Relaxed surfaces of Sr4Ni2O7 (C2/m)

Miller indices refer to the conventional cell with roughly a = 13.1 Å, b = 3.7 Å, c = 7.6 Å, beta = 106.9°. A slab's termination, or an adsorbate's site, needn't be the most stable one. Unless it was free, the lattice is the bulk crystal's, which may come from another functional.

A (100) slab (4 Ni, 14 O and 8 Sr atoms, net moment 4.1 μB), relaxed in r2SCAN:
26
Lattice="3.7125 0 0 0 7.7027 0 0 0 25.5238" pbc="T T F"
O 0 7.692 7.688
O 0 3.854 7.766
Sr 1.856 1.829 7.854
Sr 1.856 5.857 7.864
O 0 2.072 9.628
Ni 0 3.849 9.645
Ni 0 7.697 9.649
O 1.856 7.7 9.621
O 0 5.626 9.652
Sr 1.856 1.856 11.441
Sr 1.856 5.849 11.482
O 0 0.007 11.611
O 0 3.841 11.558
O 1.856 1.924 13.913
Sr 0 3.784 14.041
O 1.856 5.792 13.966
Sr 0 0.075 14.083
O 0 1.934 15.902
Ni 1.856 1.937 15.875
O 1.856 4.008 15.872
Ni 1.856 5.784 15.878
O 1.856 7.561 15.896
Sr 0 0.102 17.669
Sr 0 3.776 17.659
O 1.856 1.941 17.836
O 1.856 5.78 17.758
